Relaxed point defects in Y6GaS5 (C2/m)

Each is one defect in a periodic cell, named by the atoms that it adds and removes. Nearby atoms may have rearranged, and its site needn't be the most stable one. Unless it was free, the lattice is the bulk crystal's, which may come from another functional.

One Ga vacancy (Ga3S20Y24), relaxed in r2SCAN+rVV10:
47
Lattice="-5.6956 -5.9235 6.4394 -5.6956 5.9235 6.4394 -2.2956 23.6941 -12.889" pbc="T T T"
S -3.42 21.718 -9.693
Y -5.684 21.725 -8.07
Y -5.684 25.663 -8.07
Y -2.324 15.793 -8.045
S -4.596 15.822 -6.43
S -4.596 19.719 -6.43
Y -3.43 13.821 -4.851
Y -6.875 23.694 -4.857
Y -6.857 15.798 -4.839
Y -6.857 19.744 -4.839
S -9.116 19.746 -3.253
S -2.263 7.931 -3.206
S -5.728 13.855 -3.243
S -5.717 17.771 -3.246
S -9.15 23.694 -3.218
Y -4.562 7.897 -1.598
Y -4.592 11.847 -1.639
Y -8.02 13.825 -1.605
Y -7.992 17.771 -1.611
Y -11.414 23.694 -1.619
Ga -3.41 5.924 -0.008
S -6.843 7.894 -0.005
Ga -6.843 11.847 -0.005
S -6.843 15.8 -0.005
Ga -10.276 17.771 -0.002
Y -2.273 0 1.609
Y -5.695 5.924 1.601
Y -5.667 9.869 1.595
Y -9.095 11.847 1.629
Y -9.125 15.797 1.588
S -4.536 0 3.207
S -4.571 3.948 3.243
S -7.97 5.924 3.236
S -7.959 9.839 3.233
S -11.424 15.763 3.196
Y -6.812 0 4.847
Y -6.83 3.951 4.829
Y -6.83 7.896 4.829
Y -10.257 9.873 4.841
S -5.696 -2.003 6.439
S -5.696 2.003 6.439
S -9.091 3.975 6.42
S -9.091 7.872 6.42
Y -11.363 7.901 8.035
Y -8.003 -1.969 8.06
Y -8.003 1.969 8.06
S -10.267 1.976 9.683
